Relaxed point defects in AlAsGa5Sb5 (Pmm2)

Each is one defect in a periodic cell, named by the atoms that it adds and removes. Nearby atoms may have rearranged, and its site needn't be the most stable one. Unless it was free, the lattice is the bulk crystal's, which may come from another functional.

One As vacancy (Al4As3Ga20Sb20, charge +3), relaxed in r2SCAN+rVV10:
47
Lattice="-8.5326 0 6.0293 8.5326 0 6.0293 0 12.8052 0" pbc="T T T"
Ga -2.163 2.072 2.909
Ga -2.158 10.736 2.911
Ga -2.13 6.405 3.011
Ga 2.138 6.405 2.975
Ga 2.136 2.477 3.272
Ga 2.14 10.333 3.274
Sb -0.077 2.044 4.518
Sb -4.287 2.129 4.497
Sb 4.343 2.057 4.529
Sb -4.285 6.406 4.473
Sb 0.014 6.403 4.489
Sb 4.26 6.404 4.489
Sb -4.278 10.682 4.499
Sb -0.072 10.755 4.523
Sb 4.352 10.76 4.522
Al -3.666 0.003 5.856
Al 7.931 0.002 5.858
Ga -4.226 4.287 5.983
Ga 0.002 4.257 5.977
Ga 4.26 4.271 5.992
Ga -4.225 8.526 5.985
Ga 0.013 8.54 5.987
Ga 4.265 8.547 5.981
Al 0.082 0.001 6.206
Al 4.185 0.002 6.208
Sb -6.398 4.27 7.445
Sb -6.397 8.54 7.447
Sb 2.126 4.205 7.509
Sb -2.124 4.264 7.507
Sb 6.39 4.268 7.511
Sb -2.121 8.542 7.508
Sb 6.387 8.543 7.51
Sb 2.14 8.605 7.51
As -1.984 0.004 7.589
As 2.133 0.003 7.554
As 6.25 0.001 7.595
Ga -2.108 2.071 8.939
Ga -2.095 10.739 8.936
Ga 2.126 1.998 8.97
Ga -2.126 6.403 9.038
Ga 2.133 6.405 8.967
Ga 2.139 10.812 8.97
Sb 0.01 2.128 10.529
Sb 0.023 6.407 10.509
Sb 0.022 10.681 10.53
Ga -0.038 4.284 12.018
Ga -0.04 8.525 12.021

One As vacancy (Al4As3Ga20Sb20, charge -3), relaxed in r2SCAN+rVV10:
47
Lattice="-8.5326 0 6.0293 8.5326 0 6.0293 0 12.8052 0" pbc="T T T"
Al 0.184 12.798 0.631
Sb 2.129 4.187 1.536
Sb 2.14 8.627 1.537
Ga 2.122 11.33 2.14
Ga 2.126 1.488 2.16
Ga -2.132 6.401 2.909
Ga 2.135 6.405 2.963
Ga -2.143 1.938 3.079
Ga -2.141 10.855 3.074
Sb 0.185 10.815 4.346
Sb 0.179 1.992 4.356
Sb 4.081 1.999 4.35
Sb 4.08 10.816 4.35
Sb -4.234 6.403 4.496
Sb -0.006 6.412 4.511
Sb 4.272 6.403 4.513
Sb -4.293 1.951 4.663
Sb -4.279 10.866 4.664
Ga 0.012 4.149 5.911
Ga 4.258 4.144 5.923
Ga 0.021 8.666 5.924
Ga 4.259 8.666 5.914
Ga -4.292 4.233 6.001
Ga -4.284 8.579 5.994
Al 4.239 0.004 6.136
Al 0.027 12.803 6.141
Al -4.45 0.003 6.661
Sb 6.377 4.142 7.526
Sb -2.103 4.154 7.523
Sb 2.131 4.181 7.529
Sb 2.141 8.633 7.534
Sb -2.103 8.667 7.523
Sb 6.378 8.657 7.519
As -2.066 0.008 7.556
As 2.136 0.001 7.551
As 6.33 12.8 7.552
Ga -2.135 6.409 8.938
Ga 2.136 6.404 9.002
Ga -2.119 1.954 9.107
Ga 2.132 1.972 9.073
Ga 2.141 10.84 9.078
Ga -2.119 10.864 9.109
Sb -0.03 6.406 10.524
Sb 0.02 1.941 10.691
Sb 0.027 10.854 10.685
Ga 0.025 4.228 12.02
Ga 0.036 8.575 12.027

One As vacancy (Al4As3Ga20Sb20, charge +1), relaxed in r2SCAN+rVV10:
47
Lattice="-8.5326 0 6.0293 8.5326 0 6.0293 0 12.8052 0" pbc="T T T"
Ga 0.044 8.542 0.031
Sb 2.138 4.035 1.584
Sb 2.133 8.783 1.591
As -2.252 12.801 1.602
Ga 2.145 11.365 2.836
Ga 2.143 1.483 2.85
Ga -2.126 2.051 2.978
Ga -2.177 6.405 2.965
Ga 2.134 6.409 2.957
Ga -2.107 10.757 3.006
Sb 0.038 2 4.461
Sb 4.216 2.02 4.491
Sb -4.283 2.122 4.529
Sb -4.288 6.405 4.536
Sb -0.01 6.395 4.465
Sb 4.281 6.413 4.464
Sb -4.282 10.691 4.53
Sb 0.069 10.794 4.479
Sb 4.23 10.806 4.462
Ga 0.038 4.21 5.926
Ga 4.222 4.245 5.937
Ga 0.054 8.566 5.931
Ga 4.235 8.597 5.926
Al -3.82 0.001 5.988
Al 8.047 12.803 5.961
Ga -8.488 4.262 6.055
Ga -4.305 4.268 6.053
Ga -4.313 8.543 6.052
Al 0.023 0.002 6.201
Al 4.242 12.803 6.206
As 2.133 0 7.535
Sb -2.099 4.214 7.49
Sb 2.124 4.212 7.523
Sb 6.367 4.221 7.487
Sb -2.097 8.585 7.476
Sb 2.148 8.593 7.521
Sb 6.367 8.599 7.494
As -2.025 0.002 7.62
Ga -2.151 2.048 9.021
Ga 2.135 1.981 8.981
Ga -2.081 6.406 8.994
Ga 2.138 6.403 9.012
Ga -2.141 10.752 9.001
Ga 2.136 10.823 8.98
Sb 0.015 10.679 10.55
Sb 0.016 2.12 10.552
Sb 0.03 6.404 10.569

One As vacancy (Al4As3Ga20Sb20, charge -1), loosely relaxed in r2SCAN+rVV10:
47
Lattice="-8.5326 0 6.0293 8.5326 0 6.0293 0 12.8052 0" pbc="T T T"
Al 0.093 12.468 0.523
Sb -2.103 4.204 1.495
Sb 2.042 8.6 1.498
Ga 1.641 11.139 2.431
Ga 2.622 1.674 2.454
Ga -2.153 6.463 2.895
Ga -2.035 1.962 2.974
Ga 2.135 6.402 2.989
Ga -2.294 10.869 3.131
Sb 0.303 1.924 4.244
Sb 3.961 10.887 4.241
Sb -4.183 2.09 4.528
Sb 4.317 2.08 4.508
Sb -0.024 6.393 4.483
Sb 4.296 6.416 4.476
Sb -4.234 6.47 4.494
Sb -0.043 10.728 4.499
Sb -4.423 10.966 4.772
Ga 0.079 4.113 5.835
Ga 4.193 8.698 5.824
Ga -8.461 4.178 6.008
Ga -4.2 4.293 5.969
Ga 4.277 4.258 6.001
Ga -4.34 8.629 6.01
Ga -0.003 8.552 6.003
Al 0.043 0.026 6.137
Al 4.226 12.78 6.14
Al -4.365 0.338 6.562
As 2.134 0.002 7.545
As -2.059 0.05 7.549
Sb -2.023 4.096 7.495
Sb -6.309 4.209 7.522
Sb 2.122 4.19 7.529
Sb -2.162 8.608 7.517
Sb 2.154 8.623 7.525
Sb 6.287 8.715 7.495
As 6.32 12.756 7.555
Ga -2.104 6.35 8.918
Ga 2.139 6.406 9.013
Ga -2.231 10.844 9.001
Ga 2.174 1.974 9.054
Ga 2.102 10.837 9.055
Ga -1.966 1.939 9.156
Sb -0.024 6.343 10.525
Sb -0.083 10.715 10.547
Sb 0.161 1.845 10.793
Ga -0.064 8.52 12.002

One As vacancy (Al4As3Ga20Sb20, charge -2, atomic moments summing to 0.5 μB), loosely relaxed in r2SCAN+rVV10:
47
Lattice="-8.5326 0 6.0293 8.5326 0 6.0293 0 12.8052 0" pbc="T T T"
Al 0.164 12.663 0.585
Sb 2.091 8.622 1.513
Ga 2.36 1.569 2.324
Ga 1.905 11.264 2.284
Ga -2.142 6.425 2.907
Ga -2.104 1.949 3.026
Ga 2.137 6.409 2.97
Ga -2.213 10.855 3.094
Sb 0.222 1.96 4.306
Sb 4.034 10.847 4.305
Sb 4.188 2.033 4.417
Sb 0.088 10.779 4.403
Sb -4.233 6.426 4.5
Sb -0.009 6.401 4.496
Sb 4.285 6.412 4.491
Sb -4.244 2.004 4.614
Sb -4.352 10.898 4.707
Ga 0.049 4.134 5.879
Ga 4.269 4.199 5.949
Ga 4.22 8.675 5.878
Ga -8.484 4.212 6.001
Ga -4.248 4.254 5.992
Ga -4.311 8.596 6.003
Ga 0.009 8.614 5.952
Al 0.03 0.009 6.142
Al 4.236 12.796 6.143
Al -4.445 0.133 6.629
As 2.134 0.006 7.547
Sb -2.061 4.129 7.51
Sb -6.36 4.198 7.547
Sb 2.135 4.186 7.527
Sb 6.398 4.172 7.521
Sb -2.127 8.644 7.516
Sb 2.139 8.622 7.531
Sb 6.335 8.676 7.503
As -2.075 0.025 7.55
As 6.332 12.777 7.552
Ga -2.115 6.386 8.925
Ga 2.141 6.401 9.01
Ga -2.048 1.945 9.126
Ga 2.159 1.977 9.066
Ga 2.116 10.837 9.059
Ga -2.166 10.857 9.06
Sb -0.026 6.38 10.523
Sb -0.022 10.8 10.626
Sb 0.089 1.91 10.734
Ga -0.012 8.554 12.006

One As vacancy (Al4As3Ga20Sb20, charge -4, atomic moments summing to 0.5 μB), relaxed in r2SCAN+rVV10:
47
Lattice="-8.5326 0 6.0293 8.5326 0 6.0293 0 12.8052 0" pbc="T T T"
Al 0.259 12.804 0.538
Sb -2.133 4.163 1.507
As -2.135 12.798 1.508
Sb 2.136 4.105 1.563
Sb 2.135 8.71 1.564
Ga 2.131 1.348 2.215
Ga 2.122 11.474 2.198
Ga 2.138 6.406 2.894
Ga -2.106 6.401 2.952
Ga -2.109 1.939 3.059
Ga -2.104 10.849 3.054
Sb 0.182 2.002 4.397
Sb 4.088 2.006 4.395
Sb 0.182 10.805 4.397
Sb 4.08 10.805 4.391
Sb -4.246 6.407 4.502
Sb 0.029 6.406 4.527
Sb 4.244 6.405 4.525
Sb -4.271 1.955 4.61
Sb -4.263 10.854 4.608
Ga -0.009 4.15 5.944
Ga 4.283 4.151 5.939
Ga -0.007 8.659 5.945
Ga 4.278 8.661 5.941
Ga -4.314 4.216 5.983
Ga -4.308 8.596 5.991
Al -0.01 -0.001 6.166
Al 4.278 0.002 6.162
Al -4.521 0.001 6.568
As -2.129 0.011 7.543
As 2.135 0.002 7.54
Sb -2.142 4.174 7.53
Sb 2.141 4.189 7.524
Sb -2.132 8.645 7.532
Sb 2.133 8.621 7.531
Sb 6.408 8.633 7.529
Ga -2.155 6.407 8.979
Ga 2.133 6.402 8.999
Ga -2.152 1.961 9.088
Ga 2.134 1.979 9.053
Ga 2.133 10.833 9.057
Ga -2.154 10.862 9.089
Sb -0.019 6.402 10.536
Sb 0.005 1.957 10.639
Sb 0.004 10.851 10.637
Ga 0.044 4.212 12.025
Ga 0.052 8.594 12.018

One Sb vacancy (Al4As4Ga20Sb19, charge +3), relaxed in r2SCAN+rVV10:
47
Lattice="-8.5326 0 6.0293 8.5326 0 6.0293 0 12.8052 0" pbc="T T T"
Al -0.042 12.776 0.197
Ga -2.153 1.939 2.927
Ga -2.162 6.448 2.918
Ga -2.146 10.805 2.993
Ga 2.134 10.819 2.978
Ga 2.13 6.827 3.241
Ga 2.13 1.566 3.255
Sb -4.293 1.984 4.499
Sb -0.07 2.042 4.528
Sb 4.334 2.048 4.523
Sb -0.075 6.372 4.497
Sb 4.329 6.387 4.51
Sb -4.302 6.474 4.478
Sb -0.002 10.743 4.498
Sb 4.266 10.747 4.499
Sb -4.284 10.757 4.506
Ga -3.866 4.241 5.681
Ga 0.025 4.226 5.981
Ga 4.229 4.228 5.978
Ga -4.221 8.606 5.996
Ga 0.009 8.571 5.963
Ga 4.247 8.589 5.977
Al -4.235 12.772 6.225
Al 0.008 12.761 6.214
Al 4.256 12.773 6.21
Sb 2.126 4.2 7.523
Sb -2.108 8.62 7.511
Sb 2.124 8.599 7.504
Sb 6.373 8.633 7.511
Sb -6.4 8.665 7.456
As -6.404 12.787 7.485
As -2.121 12.753 7.528
As 2.134 12.79 7.529
As 6.378 12.764 7.532
Sb -2.103 4.196 7.57
Sb 6.356 4.2 7.564
Ga 2.131 6.403 8.944
Ga -2.114 1.928 8.955
Ga 2.134 1.986 8.95
Ga -2.111 6.443 8.963
Ga -2.123 10.797 9.02
Ga 2.129 10.8 8.987
Sb 0.025 1.984 10.526
Sb 0.035 6.472 10.511
Sb 0.011 10.759 10.539
Ga -0.398 4.24 11.715
Ga -0.045 8.606 12.025

One Sb vacancy (Al4As4Ga20Sb19, charge -3), relaxed in r2SCAN+rVV10:
47
Lattice="-8.5326 0 6.0293 8.5326 0 6.0293 0 12.8052 0" pbc="T T T"
Ga 0.007 4.268 0.043
Ga -0.001 8.535 0.042
Al 0.002 12.802 0.141
Sb -2.076 4.361 1.678
Sb 2.083 4.37 1.681
Sb -2.081 8.431 1.678
Sb 2.074 8.436 1.685
Ga -2.117 2.022 2.946
Ga 2.127 2.025 2.941
Ga -2.12 10.771 2.944
Ga 2.123 10.779 2.947
Ga -1.669 6.401 3.717
Ga 1.681 6.402 3.727
Sb -4.302 2.124 4.502
Sb 0.004 2.061 4.508
Sb 4.31 2.142 4.5
Sb -4.294 6.396 4.464
Sb 4.299 6.408 4.475
Sb -4.303 10.661 4.506
Sb 0.002 10.74 4.511
Sb 4.307 10.675 4.505
Ga 0.006 4.696 5.243
Ga 0 8.105 5.246
Al 4.288 0.007 6.114
Ga -4.334 4.313 6.08
Ga 4.335 4.322 6.093
Ga -4.332 8.473 6.09
Ga 4.336 8.492 6.09
Al -4.28 12.794 6.117
Al 0.002 12.804 6.186
Sb -1.973 4.277 7.296
Sb 1.974 4.278 7.312
Sb -1.976 8.519 7.31
Sb 1.97 8.531 7.306
As -2.14 0.002 7.516
As 6.378 -0.001 7.52
As -6.375 12.8 7.514
As 2.145 12.802 7.513
Ga -2.105 2.091 8.904
Ga 2.117 2.089 8.899
Ga -2.106 6.395 8.914
Ga 2.11 6.405 8.912
Ga -2.111 10.711 8.901
Ga 2.118 10.712 8.905
Sb 0.007 2.103 10.536
Sb 0.004 6.401 10.529
Sb 0.001 10.7 10.536

One Sb vacancy (Al4As4Ga20Sb19, charge +1), relaxed in r2SCAN+rVV10:
47
Lattice="-8.5326 0 6.0293 8.5326 0 6.0293 0 12.8052 0" pbc="T T T"
Al -0.015 0.079 0.162
Ga 0.391 4.609 0.444
Sb 2.069 8.526 1.477
Ga 1.8 6 2.432
Ga -2.16 2.034 2.891
Ga -2.19 10.752 2.908
Ga -2.218 6.407 2.998
Ga 2.105 10.71 2.998
Ga 2.157 1.566 3.219
Sb 3.989 6.286 4.218
Sb -0.007 6.378 4.394
Sb -4.284 2.015 4.509
Sb -0.048 2.072 4.495
Sb 4.342 2.066 4.531
Sb -4.383 6.489 4.513
Sb -0.063 10.735 4.488
Sb 4.26 10.717 4.495
Sb -4.266 10.764 4.533
Ga -3.909 4.267 5.739
Ga 4.161 8.451 5.84
Ga 0.071 4.278 5.947
Ga 4.281 4.31 5.924
Ga 0.017 8.533 5.923
Ga -4.281 8.614 6.06
Al -0.007 12.782 6.198
Al 4.256 12.778 6.205
Al -4.196 0.007 6.253
Sb 6.312 8.541 7.428
As 2.12 0.014 7.543
Sb 2.175 4.206 7.518
Sb 6.437 4.275 7.494
Sb -2.096 8.557 7.519
Sb 2.111 8.592 7.499
As -6.39 12.708 7.502
As 6.386 12.794 7.53
As -2.079 0.049 7.607
Sb -2.046 4.226 7.56
Ga 2.08 2.016 9.019
Ga 2.031 6.404 8.975
Ga -2.124 10.792 8.971
Ga 2.126 10.81 8.998
Ga -1.987 2.055 9.102
Ga -2.19 6.392 9.076
Sb -0.016 10.834 10.533
Sb -0.026 6.439 10.595
Sb 0.139 2.322 10.792
Ga -0.028 8.657 11.976

One Sb vacancy (Al4As4Ga20Sb19, charge -1), relaxed in r2SCAN+rVV10:
47
Lattice="-8.5326 0 6.0293 8.5326 0 6.0293 0 12.8052 0" pbc="T T T"
Al 0.003 12.803 0.167
Sb 1.939 4.468 1.781
Sb -1.934 8.339 1.779
Ga -2.211 1.952 2.945
Ga 2.216 10.853 2.948
Ga 2.064 2.079 2.981
Ga -2.059 10.724 2.984
Ga -1.75 5.997 3.523
Ga 1.765 6.8 3.52
Sb -0.094 2.047 4.501
Sb 4.254 2.077 4.501
Sb -4.392 2.176 4.497
Sb -4.268 6.35 4.469
Sb 4.27 6.448 4.471
Sb 4.395 10.626 4.501
Sb -4.248 10.726 4.506
Sb 0.098 10.755 4.503
Ga -0.399 4.568 5.44
Ga 0.407 8.228 5.444
Ga 4.203 4.293 5.981
Ga 8.507 4.263 6.04
Ga -8.498 8.539 6.042
Ga -4.197 8.504 5.978
Al -4.299 0.044 6.125
Ga -4.477 4.338 6.146
Al 4.304 12.759 6.123
Ga 4.483 8.461 6.153
Al 0 12.803 6.209
Sb 1.852 4.335 7.217
Sb -1.855 8.464 7.218
Sb -2.183 4.219 7.442
Sb 2.183 8.584 7.45
As 2.152 0.009 7.501
As -6.378 0.068 7.533
As 6.383 12.733 7.536
As -2.151 12.794 7.502
Sb 6.345 4.195 7.555
Sb -6.341 8.604 7.561
Ga 2.055 2.114 8.846
Ga -2.11 6.428 8.912
Ga 2.113 6.374 8.915
Ga -2.051 10.686 8.85
Ga -2.132 2.004 8.971
Ga 2.142 10.797 8.971
Sb 0.006 2.086 10.538
Sb 0 6.401 10.525
Sb 0.001 10.717 10.54

One Sb vacancy (Al4As4Ga20Sb19, charge -2, atomic moments summing to 0.5 μB), relaxed in r2SCAN+rVV10:
47
Lattice="-8.5326 0 6.0293 8.5326 0 6.0293 0 12.8052 0" pbc="T T T"
Ga -0.014 4.264 0.024
Ga 0.024 8.538 0.024
Al 0.002 12.802 0.152
Sb -2.129 4.29 1.61
Sb 2.13 8.51 1.62
Sb 2.014 4.401 1.722
Sb -2.009 8.405 1.716
Ga -2.161 1.992 2.946
Ga 2.099 2.041 2.961
Ga -2.089 10.758 2.964
Ga 2.168 10.812 2.952
Ga -1.689 6.222 3.614
Ga 1.699 6.578 3.623
Sb -4.345 2.148 4.501
Sb -0.041 2.059 4.505
Sb 4.284 2.115 4.501
Sb -4.277 6.373 4.466
Sb 4.277 6.428 4.473
Sb -4.276 10.688 4.506
Sb 0.047 10.739 4.51
Sb 4.351 10.652 4.504
Ga -0.17 4.659 5.334
Ga 0.177 8.144 5.354
Ga 4.274 4.31 6.037
Ga -4.273 8.485 6.035
Al -4.289 0.012 6.121
Ga -4.393 4.324 6.111
Ga 4.397 8.479 6.12
Al 4.295 12.789 6.119
Al 0.001 12.803 6.195
Sb 1.925 4.307 7.275
Sb -1.932 8.491 7.277
Sb -2.059 4.249 7.357
Sb 2.061 8.556 7.372
As -6.377 0.023 7.522
As 2.148 0.004 7.506
As -2.145 12.801 7.508
As 6.381 12.777 7.525
Ga -2.123 2.051 8.933
Ga 2.085 2.097 8.878
Ga -2.112 6.403 8.917
Ga 2.112 6.394 8.918
Ga -2.079 10.704 8.881
Ga 2.137 10.753 8.933
Sb 0.001 2.094 10.536
Sb 0.001 6.401 10.528
Sb 0.009 10.709 10.535

One Sb vacancy (Al4As4Ga20Sb19, charge -4, atomic moments summing to 0.5 μB), relaxed in r2SCAN+rVV10:
47
Lattice="-8.5326 0 6.0293 8.5326 0 6.0293 0 12.8052 0" pbc="T T T"
Ga -0.004 4.253 0.014
Ga 0.006 8.549 0.011
Al 0.001 12.803 0.142
Sb -2.099 4.348 1.625
Sb 2.089 4.352 1.625
Sb -2.09 8.45 1.62
Sb 2.096 8.453 1.627
Ga -2.099 2.033 2.94
Ga 2.104 2.037 2.941
Ga -2.1 10.76 2.941
Ga 2.104 10.769 2.941
Ga -1.526 6.407 3.605
Ga 1.543 6.397 3.61
Sb -4.192 6.391 4.441
Sb -4.276 2.106 4.506
Sb 0.001 2.133 4.543
Sb 4.284 2.12 4.503
Sb 4.197 6.407 4.45
Sb -4.277 10.681 4.51
Sb 0.002 10.669 4.544
Sb 4.283 10.696 4.503
Ga 0.005 4.819 5.36
Ga 0.009 7.982 5.365
Al 4.276 0.004 6.138
Ga -4.313 4.306 6.056
Ga 4.305 4.317 6.062
Ga -4.302 8.474 6.06
Ga 4.316 8.499 6.058
Al -4.271 12.797 6.14
Al 0.003 12.803 6.142
Sb -1.997 4.27 7.353
Sb 1.988 4.269 7.364
Sb -1.987 8.526 7.36
Sb 2 8.538 7.363
As -6.386 -0.001 7.522
As -2.131 -0.001 7.519
As 2.137 12.804 7.52
As 6.388 12.801 7.524
Ga -2.131 2.081 8.917
Ga 2.132 2.08 8.923
Ga -2.125 10.72 8.919
Ga 2.142 10.723 8.922
Ga -2.158 6.397 8.964
Ga 2.162 6.403 8.963
Sb -0.004 2.082 10.526
Sb 0.002 6.4 10.519
Sb 0.009 10.722 10.525

One Ga vacancy (Al4As4Ga19Sb20, charge -3), relaxed in r2SCAN+rVV10:
47
Lattice="-8.5326 0 6.0293 8.5326 0 6.0293 0 12.8052 0" pbc="T T T"
Al 0.012 0.001 0.146
As 2.131 -0.001 1.511
Sb 2.124 4.467 1.665
Sb 2.143 8.336 1.664
Ga -2.114 2.029 2.944
Ga 2.129 2.099 2.857
Ga 2.136 10.703 2.856
Ga -2.109 10.767 2.942
Ga -2.008 6.398 3.088
Sb 0.334 6.392 4.302
Sb 3.933 6.409 4.298
Sb -4.259 2.077 4.505
Sb 0.025 2.088 4.51
Sb 4.236 2.096 4.508
Sb -4.244 6.402 4.502
Sb -4.254 10.729 4.501
Sb 0.031 10.706 4.508
Sb 4.242 10.714 4.508
Ga -0.031 4.357 5.925
Ga 4.286 4.37 5.924
Ga -0.022 8.433 5.923
Ga 4.294 8.443 5.924
Ga -8.431 4.247 6.036
Ga -4.38 4.247 6.039
Ga -8.419 8.557 6.042
Ga -4.368 8.559 6.034
Al 4.272 0.002 6.158
Al -4.282 12.804 6.174
Al -0.008 12.8 6.159
As -2.14 0.003 7.522
As 2.132 0 7.52
Sb 2.126 4.217 7.482
Sb -2.156 4.256 7.501
Sb 6.412 4.25 7.503
Sb 6.418 8.545 7.503
Sb -2.148 8.557 7.501
Sb 2.136 8.587 7.481
As 6.403 12.801 7.523
Ga -2.155 2.037 8.97
Ga 2.128 2.017 8.981
Ga 2.133 6.403 9.008
Ga -2.148 10.776 8.972
Ga 2.133 10.788 8.98
Ga -2.258 6.407 9.108
Sb -0.014 2.077 10.534
Sb -0.025 6.404 10.531
Sb -0.008 10.726 10.537

One Ga vacancy (Al4As4Ga19Sb20, charge -2, atomic moments summing to 0.5 μB), relaxed in r2SCAN+rVV10:
47
Lattice="-8.5326 0 6.0293 8.5326 0 6.0293 0 12.8052 0" pbc="T T T"
Al -0.006 0.001 0.158
As -2.148 12.801 1.518
Sb 2.103 4.404 1.707
Sb 2.133 8.402 1.704
Ga 2.135 2.043 2.895
Ga -2.142 10.756 2.949
Ga 2.134 10.764 2.892
Ga -2.148 2.039 2.952
Ga -2.079 6.398 3.047
Sb 0.265 6.385 4.245
Sb 3.972 6.415 4.24
Sb -4.285 2.091 4.535
Sb 0.007 2.059 4.495
Sb 4.262 2.072 4.495
Sb -4.278 6.404 4.516
Sb -4.279 10.717 4.531
Sb 0.009 10.736 4.498
Sb 4.262 10.734 4.489
Ga 0.014 4.318 5.888
Ga 4.27 4.351 5.872
Ga 0.019 8.467 5.881
Ga 4.273 8.468 5.88
Ga -8.458 4.254 6.063
Ga -4.356 4.27 6.07
Ga -8.442 8.548 6.064
Ga -4.34 8.541 6.07
Al -4.265 0 6.184
Al -0.007 12.802 6.176
Al 4.277 12.803 6.167
As -6.4 0.002 7.516
As -2.124 0.003 7.538
Sb 2.141 4.219 7.469
Sb 6.369 4.248 7.488
Sb -2.115 4.273 7.486
Sb -2.101 8.54 7.492
Sb 6.38 8.545 7.484
Sb 2.143 8.583 7.47
As 2.136 12.803 7.528
Ga -2.123 2.045 8.968
Ga 2.126 2.019 8.98
Ga 2.126 6.4 8.985
Ga -2.117 10.769 8.972
Ga 2.132 10.783 8.981
Ga -2.194 6.404 9.107
Sb 0.004 2.083 10.557
Sb 0.007 6.403 10.552
Sb 0.009 10.72 10.561

One Al vacancy (Al3As4Ga20Sb20, charge -3), relaxed in r2SCAN+rVV10:
47
Lattice="-8.5326 0 6.0293 8.5326 0 6.0293 0 12.8052 0" pbc="T T T"
Ga -2.182 1.911 2.916
Ga 2.188 1.911 2.912
Ga -2.128 6.401 2.931
Ga 2.127 6.402 2.933
Ga -2.185 10.889 2.916
Ga 2.186 10.896 2.914
Sb -4.285 2.03 4.513
Sb 0.004 2.029 4.456
Sb 4.287 2.021 4.513
Sb -4.26 6.403 4.491
Sb -0.001 6.401 4.495
Sb 4.261 6.399 4.49
Sb -4.285 10.779 4.514
Sb 0 10.775 4.457
Sb 4.287 10.774 4.513
Ga -4.274 4.216 5.98
Ga 0 4.204 5.955
Ga 4.276 4.21 5.976
Ga -4.276 8.591 5.977
Ga 0.001 8.599 5.954
Ga 4.276 8.586 5.977
Al -0.004 -0.001 6.188
Al -4.273 0.003 6.279
Al 4.268 12.8 6.281
As -6.451 0 7.418
As 6.442 12.802 7.425
Sb -6.428 4.189 7.506
Sb -2.126 4.187 7.524
Sb 2.128 4.187 7.52
Sb 6.428 4.186 7.503
Sb -6.427 8.616 7.507
Sb -2.128 8.616 7.518
Sb 2.128 8.613 7.521
Sb 6.426 8.616 7.505
As -2.109 12.804 7.538
As 2.103 12.801 7.536
Ga 2.026 1.982 9.047
Ga -2.111 6.403 8.984
Ga 2.112 6.399 8.986
Ga -2.019 1.982 9.053
Ga -2.021 10.816 9.05
Ga 2.024 10.814 9.052
Sb 0 6.404 10.557
Sb 0.005 1.733 10.713
Sb 0.001 11.069 10.713
Ga 0.001 4.107 11.892
Ga 0.002 8.698 11.897

One Al vacancy (Al3As4Ga20Sb20, charge -2, atomic moments summing to 0.5 μB), relaxed in r2SCAN+rVV10:
47
Lattice="-8.5326 0 6.0293 8.5326 0 6.0293 0 12.8052 0" pbc="T T T"
Ga -2.173 1.893 2.918
Ga 2.179 1.903 2.918
Ga -2.124 6.399 2.932
Ga 2.122 6.404 2.935
Ga -2.176 10.899 2.92
Ga 2.176 10.913 2.916
Sb -4.271 2.018 4.515
Sb 0.001 2.031 4.458
Sb 4.272 2.018 4.522
Sb -4.255 6.404 4.5
Sb -0.002 6.403 4.498
Sb 4.254 6.4 4.498
Sb -4.272 10.786 4.519
Sb 0.003 10.772 4.458
Sb 4.278 10.783 4.51
Ga -4.261 4.209 5.97
Ga -0.005 4.203 5.954
Ga 4.264 4.21 5.975
Ga -4.265 8.594 5.975
Ga 0.004 8.599 5.954
Ga 4.26 8.594 5.966
Al -0.003 -0.001 6.178
Al -4.285 0.003 6.28
Al 4.282 12.797 6.279
As -6.467 0.007 7.406
As 6.462 12.799 7.41
As 2.116 -0.001 7.511
Sb -6.396 4.178 7.521
Sb -2.118 4.182 7.535
Sb 2.115 4.199 7.526
Sb 6.401 4.17 7.521
Sb -6.402 8.633 7.521
Sb -2.117 8.606 7.526
Sb 2.118 8.618 7.534
Sb 6.397 8.627 7.517
As -2.118 12.794 7.515
Ga -2.079 1.951 9.03
Ga 2.076 1.97 9.021
Ga -2.114 6.397 8.999
Ga 2.112 6.405 9.001
Ga -2.059 10.824 9.029
Ga 2.073 10.843 9.031
Sb 0.006 1.722 10.63
Sb -0.002 6.4 10.574
Sb 0.002 11.092 10.644
Ga 0.003 4.086 11.976
Ga 0 8.715 11.974

One interstitial As atom (Al4As5Ga20Sb20, charge +1), loosely relaxed in r2SCAN+rVV10:
49
Lattice="-8.5326 0 6.0293 8.5326 0 6.0293 0 12.8052 0" pbc="T T T"
Ga 0.017 4.469 0.151
Al 0.034 0.041 0.304
As -2.142 -0.001 1.61
Sb -2.137 4.237 1.598
Sb 2.201 4.293 1.58
Sb -2.13 8.632 1.557
As 2.182 12.764 1.577
Ga 2.186 2.011 2.925
Ga -2.129 1.996 3.035
Ga -2.135 6.443 3.013
Ga -2.128 10.814 3.049
Ga 2.195 10.76 3
Ga 2.172 6.476 3.05
Sb -4.318 2.061 4.516
Sb 0.058 2.065 4.523
Sb -4.273 6.431 4.508
Sb 0.005 6.439 4.507
Sb -4.317 10.678 4.485
Sb 0.059 10.688 4.491
Sb 4.296 6.501 4.568
Sb 4.28 10.825 4.577
Sb 4.084 2.209 4.805
Ga -4.31 4.264 5.946
Ga 0.036 4.272 5.942
Ga -4.26 8.554 6.016
Ga -0.015 8.559 6.017
Ga 8.509 8.663 6.042
Ga 4.259 4.438 6.148
Ga 4.292 8.654 6.053
Al -4.377 12.74 6.091
Al 0.085 12.742 6.101
Al 4.206 0.029 6.35
As -2.152 12.52 7.17
Sb -2.133 4.28 7.436
Sb -6.381 8.602 7.528
Sb 2.111 8.589 7.526
Sb 2.078 4.278 7.58
Sb -2.138 8.573 7.557
As 2.061 12.756 7.613
Ga -2.132 1.838 8.311
Ga 2.087 2.014 8.95
Ga 2.071 10.748 9.029
Ga -2.144 10.822 9.007
Ga -2.122 6.397 9.063
Ga 2.111 6.454 9.062
As -2.092 1.054 10.525
Sb -0.004 6.505 10.59
Sb -0.023 10.831 10.591
Sb 0.234 2.244 10.86
